Relaxed structures: LaScGa6

One point defect at a time was put into LaScGa6: Sc vacancy; N interstitial. The perfect cell has 32 atoms. Its lattice was held, and the atoms relaxed.

LaScGa6 (P4/mmm), relaxed in r2SCAN+SOC:
{"group": "P4/mmm", "cell": {"a": 4.284, "c": 8.497}, "sites": [["Ga", "1c", 0.5, 0.5, 0], ["Ga", "1d", 0.5, 0.5, 0.5], ["Ga", "4i", 0, 0.5, 0.2694], ["La", "1a", 0, 0, 0], ["Sc", "1b", 0, 0, 0.5]]}

A neutral Sc vacancy in LaScGa6 (P4/mmm), 32-atom cell, relaxed in r2SCAN:
{"group": "I4/mmm", "cell": {"a": 8.568, "c": 16.994}, "sites": [["Ga", "8f", 0.25, 0.25, 0.25], ["Ga", "8h", 0.2484, 0.2484, 0], ["Ga", "16n", 0, 0.2392, 0.1083], ["Ga", "16n", 0, 0.2501, 0.3852], ["La", "4d", 0, 0.5, 0.25], ["La", "4e", 0, 0, 0.2507], ["Sc", "2b", 0, 0, 0.5], ["Sc", "4c", 0, 0.5, 0]]}

A neutral Sc vacancy in LaScGa6 (P4/mmm), 32-atom cell, relaxed in PBEsol:
{"group": "I4/mmm", "cell": {"a": 8.488, "c": 16.828}, "sites": [["Ga", "8f", 0.25, 0.25, 0.25], ["Ga", "8h", 0.2487, 0.2487, 0], ["Ga", "16n", 0, 0.2405, 0.1098], ["Ga", "16n", 0, 0.2502, 0.3844], ["La", "4d", 0, 0.5, 0.25], ["La", "4e", 0, 0, 0.2509], ["Sc", "2b", 0, 0, 0.5], ["Sc", "4c", 0, 0.5, 0]]}

A neutral Sc vacancy in LaScGa6 (P4/mmm), 32-atom cell, relaxed in r2SCAN+SOC:
{"group": "I4/mmm", "cell": {"a": 8.567, "c": 16.994}, "sites": [["Ga", "8f", 0.25, 0.25, 0.25], ["Ga", "8h", 0.2483, 0.2483, 0], ["Ga", "16n", 0, 0.2392, 0.1083], ["Ga", "16n", 0, 0.2501, 0.3852], ["La", "4d", 0, 0.5, 0.25], ["La", "4e", 0, 0, 0.2507], ["Sc", "2b", 0, 0, 0.5], ["Sc", "4c", 0, 0.5, 0]]}

A neutral N interstitial in LaScGa6 (P4/mmm), 32-atom cell, relaxed in r2SCAN:
{"group": "I4mm", "cell": {"a": 8.568, "c": 16.994}, "sites": [["Ga", "8c", 0.248, 0.248, 0.2534], ["Ga", "8c", 0.2494, 0.2494, 0.0147], ["Ga", "8d", 0, 0.2406, 0.1359], ["Ga", "8d", 0, 0.2507, 0.6353], ["Ga", "8d", 0, 0.2558, 0.3657], ["Ga", "8d", 0, 0.2602, 0.8689], ["La", "2a", 0, 0, 0.4952], ["La", "2a", 0, 0, 0.9974], ["La", "4b", 0, 0.5, 0.0053], ["N", "2a", 0, 0, 0.6413], ["Sc", "2a", 0, 0, 0.253], ["Sc", "2a", 0, 0, 0.762], ["Sc", "4b", 0, 0.5, 0.2475]]}

A neutral N interstitial in LaScGa6 (P4/mmm), 32-atom cell, relaxed in PBEsol:
{"group": "I4mm", "cell": {"a": 8.488, "c": 16.828}, "sites": [["Ga", "8c", 0.2485, 0.2485, 0.2535], ["Ga", "8c", 0.2497, 0.2497, 0.0077], ["Ga", "8d", 0, 0.2424, 0.1359], ["Ga", "8d", 0, 0.2529, 0.6355], ["Ga", "8d", 0, 0.2539, 0.3676], ["Ga", "8d", 0, 0.2581, 0.8711], ["La", "2a", 0, 0, 0.4969], ["La", "2a", 0, 0, 0.9998], ["La", "4b", 0, 0.5, 0.0057], ["N", "2a", 0, 0, 0.6415], ["Sc", "2a", 0, 0, 0.2532], ["Sc", "2a", 0, 0, 0.7628], ["Sc", "4b", 0, 0.5, 0.2495]]}

A neutral N interstitial in LaScGa6 (P4/mmm), 32-atom cell, relaxed in r2SCAN+SOC:
{"group": "I4mm", "cell": {"a": 8.567, "c": 16.994}, "sites": [["Ga", "8c", 0.248, 0.248, 0.2534], ["Ga", "8c", 0.2494, 0.2494, 0.0148], ["Ga", "8d", 0, 0.2406, 0.1358], ["Ga", "8d", 0, 0.2508, 0.6353], ["Ga", "8d", 0, 0.2558, 0.3657], ["Ga", "8d", 0, 0.2602, 0.8689], ["La", "2a", 0, 0, 0.4952], ["La", "2a", 0, 0, 0.9974], ["La", "4b", 0, 0.5, 0.0053], ["N", "2a", 0, 0, 0.6413], ["Sc", "2a", 0, 0, 0.253], ["Sc", "2a", 0, 0, 0.762], ["Sc", "4b", 0, 0.5, 0.2474]]}
